Relaxed crystal structures

LiMn3Te4 (Pm-3m), relaxed in r2SCAN:
{"group": "Pm-3m", "cell": {"a": 5.784}, "sites": [["Li", "1a", 0, 0, 0], ["Mn", "3c", 0, 0.5, 0.5], ["Te", "1b", 0.5, 0.5, 0.5], ["Te", "3d", 0.5, 0, 0]]}

LiMn3Te4 (P-43m), relaxed in r2SCAN:
{"group": "P-43m", "cell": {"a": 6.284}, "sites": [["Li", "1a", 0, 0, 0], ["Mn", "3c", 0, 0.5, 0.5], ["Te", "4e", 0.2512, 0.2512, 0.2512]]}

LiMn3AsTe3 (R3m), relaxed in r2SCAN:
{"group": "R3m", "cell": {"a": 8.669, "c": 10.623}, "sites": [["Li", "3a", 0, 0, 0.012], ["Mn", "9b", 0.161, 0.839, 0.3214], ["As", "3a", 0, 0, 0.2753], ["Te", "9b", 0.8347, 0.1653, 0.9069]]}

NaMn2Te3 (P-3m1), relaxed in r2SCAN:
{"group": "P-3m1", "cell": {"a": 4.121, "c": 10.782}, "sites": [["Na", "1a", 0, 0, 0], ["Mn", "2d", "1/3", "2/3", 0.6629], ["Te", "2d", "1/3", "2/3", 0.2005], ["Te", "1b", 0, 0, 0.5]]}

CuMn3Te4 (P-43m), relaxed in r2SCAN:
{"group": "P-43m", "cell": {"a": 6.196}, "sites": [["Cu", "1a", 0, 0, 0], ["Mn", "3c", 0, 0.5, 0.5], ["Te", "4e", 0.2411, 0.2411, 0.2411]]}

LiMn2Te3 (R3m), relaxed in r2SCAN:
{"group": "R3m", "cell": {"a": 4.137, "c": 32.224}, "sites": [["Li", "3a", 0, 0, 0.6165], ["Mn", "3a", 0, 0, 0.3899], ["Mn", "3a", 0, 0, 0.8542], ["Te", "3a", 0, 0, 0.0082], ["Te", "3a", 0, 0, 0.7702], ["Te", "3a", 0, 0, 0.2266]]}

Li5Mn3As4 (P-43m), relaxed in r2SCAN:
{"group": "P-43m", "cell": {"a": 5.993}, "sites": [["Li", "1a", 0, 0, 0], ["Li", "1b", 0.5, 0.5, 0.5], ["Li", "3d", 0.5, 0, 0], ["Mn", "3c", 0, 0.5, 0.5], ["As", "4e", 0.2542, 0.2542, 0.2542]]}

Li4Mn2As3 (Imm2), relaxed in r2SCAN:
{"group": "Imm2", "cell": {"a": 12.762, "b": 4.245, "c": 6.032}, "sites": [["Li", "2a", 0, 0, 0.0032], ["Li", "2a", 0, 0, 0.5], ["Li", "4c", 0.3409, 0, 0.4924], ["Mn", "4c", 0.3332, 0, -0.0099], ["As", "2b", 0, 0.5, 0.2619], ["As", "4c", 0.1721, 0, 0.7348]]}

Li7Mn4As6 (Pmm2), relaxed in r2SCAN:
{"group": "Pmm2", "cell": {"a": 12.68, "b": 4.196, "c": 6.004}, "sites": [["Li", "1a", 0, 0, -0.011], ["Li", "1d", 0.5, 0.5, 0.5022], ["Li", "1d", 0.5, 0.5, 0.003], ["Li", "2e", 0.3392, 0, 0.4933], ["Li", "2f", 0.1574, 0.5, 0.9931], ["Mn", "2e", 0.3329, 0, 0.9912], ["Mn", "2f", 0.1594, 0.5, 0.4937], ["As", "1b", 0, 0.5, 0.2643], ["As", "1c", 0.5, 0, 0.7627], ["As", "2e", 0.1726, 0, 0.7355], ["As", "2f", 0.3251, 0.5, 0.236]]}

NaMn2Te3 (P63/mmc), relaxed in r2SCAN:
{"group": "P6_3/mmc", "cell": {"a": 4.114, "c": 21.761}, "sites": [["Na", "2a", 0, 0, 0], ["Mn", "4f", "1/3", "2/3", 0.6689], ["Te", "4f", "1/3", "2/3", 0.1005], ["Te", "2b", 0, 0, 0.25]]}

NaMn2Te3 (C2/m), relaxed in r2SCAN:
{"group": "C2/m", "cell": {"a": 7.669, "b": 13.68, "c": 7.3, "beta": 93.85}, "sites": [["Na", "4g", 0, 0.3467, 0], ["Mn", "8j", 0.3177, 0.3345, 0.6107], ["Te", "4i", 0.3852, 0, 0.3409], ["Te", "8j", 0.3473, 0.3254, 0.246]]}
